Relaxed crystal structures

Rh5Ga6 (Immm), relaxed in r2SCAN:
{"group": "Immm", "cell": {"a": 4.24, "b": 5.828, "c": 12.732}, "sites": [["Rh", "2a", 0, 0, 0], ["Rh", "4i", 0, 0, 0.3271], ["Rh", "4j", 0.5, 0, 0.1608], ["Ga", "4h", 0, 0.2311, 0.5], ["Ga", "8l", 0, 0.2599, 0.1612]]}

Co4Rh (I4/m), relaxed in r2SCAN:
{"group": "I4/m", "cell": {"a": 6.45, "c": 2.816}, "sites": [["Co", "8h", 0.1857, 0.3884, 0], ["Rh", "2a", 0, 0, 0]]}

Co4Rh (P21/m), relaxed in r2SCAN:
{"group": "P2_1/m", "cell": {"a": 4.411, "b": 4.089, "c": 6.715, "beta": 109.14}, "sites": [["Rh", "2e", 0.9404, 0.25, 0.1996], ["Co", "2e", 0.5441, 0.25, 0.408], ["Co", "2e", 0.1377, 0.25, 0.6009], ["Co", "2e", 0.7137, 0.25, 0.7922], ["Co", "2e", 0.3399, 0.25, 0.0015]]}

Rh2ZnGa (P4/mmm), relaxed in r2SCAN:
{"group": "P4/mmm", "cell": {"a": 2.988, "c": 5.984}, "sites": [["Rh", "2g", 0, 0, 0.2552], ["Zn", "1c", 0.5, 0.5, 0], ["Ga", "1d", 0.5, 0.5, 0.5]]}
